Relaxed structures: I4/mmm Ba2SnO4(001) on I41/a BaMoO4(001)

2 cells of Ba2SnO4(001) on 1 of BaMoO4(001), with [110] along [100]; the film is strained by −4.6% and −4.6% in the plane and +3.8% along its normal. The learned potential PET-MAD placed the film on the substrate, for up to three pairs of terminations. DFT then relaxed up to 6 Å on each side of the interface, with the rest of the substrate held and the rest of the film rigid, and the same atoms of each slab alone.

The interface (18 Ba, 6 Mo, 48 O and 6 Sn atoms), relaxed in r2SCAN+rVV10:
78
Lattice="5.5882 0 0 0 5.5882 0 0 0 51.2" pbc="T T F"
O 4.354 2.029 6.614
O 1.219 3.564 6.613
Ba 2.793 5.587 7.55
Mo 5.584 2.792 7.605
O 0.779 1.482 8.543
O 4.805 4.098 8.552
O 3.495 1.492 9.715
O 2.093 4.094 9.715
Ba 5.588 0.001 10.694
Mo 2.795 2.794 10.697
O 1.496 2.102 11.688
O 4.093 3.486 11.688
O 4.093 0.692 12.859
O 1.496 4.896 12.859
Mo 2.794 0 13.851
Ba 0 2.794 13.851
O 2.102 1.299 14.844
O 3.486 4.29 14.844
O 4.896 1.299 16.015
O 0.692 4.29 16.015
Mo 0 0 17.008
Ba 2.794 2.794 17.008
O 1.299 0.692 18
O 4.29 4.896 18
O 4.29 2.102 19.172
O 1.299 3.486 19.172
Ba 2.763 5.58 20.148
Mo 5.576 2.821 20.169
O 4.938 4.174 21.129
O 0.748 1.591 21.199
O 3.622 1.666 22
O 2.153 4.278 22.564
Mo 2.978 2.817 23.18
Ba 5.579 0.155 23.429
O 4.424 3.317 24.057
O 1.897 1.853 24.184
O 5.523 0.3 26.377
Ba 2.76 0.379 26.545
Ba 0.004 3.108 26.527
O 2.751 3.245 26.597
Sn 5.538 0.358 28.632
O 1.56 1.536 28.583
O 4.366 1.969 28.591
Sn 2.749 3.171 28.631
O 1.117 4.344 28.665
O 3.925 4.795 28.685
Ba 2.728 0.373 30.727
Ba 5.523 3.163 30.723
O 5.544 0.397 30.776
O 2.74 3.136 30.755
O 2.731 0.368 33.425
O 5.525 3.163 33.425
Ba 5.526 0.371 33.506
Ba 2.732 3.165 33.506
Sn 2.732 0.369 35.558
O 1.334 1.766 35.557
O 4.13 1.766 35.558
Sn 5.526 3.163 35.558
O 1.336 4.56 35.558
O 4.128 4.56 35.557
Ba 5.526 0.371 37.609
Ba 2.732 3.165 37.609
O 2.731 0.369 37.693
O 5.525 3.163 37.693
O 5.526 0.372 40.305
O 2.732 3.166 40.305
Ba 2.731 0.372 40.39
Ba 5.525 3.166 40.39
Sn 5.527 0.371 42.437
O 1.336 1.767 42.437
O 4.129 1.767 42.436
Sn 2.733 3.165 42.437
O 1.335 4.561 42.436
O 4.13 4.561 42.437
Ba 2.735 0.372 44.492
O 5.527 0.37 44.531
O 2.733 3.164 44.531
Ba 5.529 3.166 44.492

The strained slab of I4/mmm Ba2SnO4(001) alone (12 Ba, 24 O and 6 Sn atoms), relaxed in r2SCAN+rVV10:
42
Lattice="5.5882 0 0 0 5.5882 0 0 0 32" pbc="T T F"
Ba 2.716 0.375 7.005
O 5.509 0.373 7.009
O 2.715 3.168 7.009
Ba 5.509 3.17 7.005
Sn 5.509 0.374 9.104
O 1.574 1.514 9.101
O 4.368 2.027 9.101
Sn 2.715 3.168 9.104
O 1.061 4.309 9.102
O 3.855 4.822 9.101
Ba 2.714 0.374 11.207
O 5.509 0.374 11.239
O 2.714 3.168 11.239
Ba 5.508 3.168 11.207
O 2.712 0.371 13.907
O 5.506 3.165 13.907
Ba 5.508 0.373 13.988
Ba 2.713 3.167 13.988
Sn 2.713 0.372 16.04
O 1.315 1.768 16.039
O 4.111 1.768 16.04
Sn 5.507 3.166 16.04
O 1.317 4.562 16.04
O 4.109 4.562 16.039
Ba 5.507 0.373 18.091
Ba 2.713 3.167 18.091
O 2.712 0.371 18.175
O 5.506 3.166 18.175
O 5.508 0.375 20.787
O 2.713 3.169 20.787
Ba 2.712 0.374 20.872
Ba 5.506 3.168 20.872
Sn 5.508 0.373 22.919
O 1.317 1.769 22.919
O 4.11 1.769 22.918
Sn 2.714 3.167 22.919
O 1.316 4.563 22.918
O 4.112 4.563 22.919
Ba 2.716 0.374 24.974
O 5.508 0.372 25.013
O 2.714 3.166 25.013
Ba 5.511 3.168 24.974
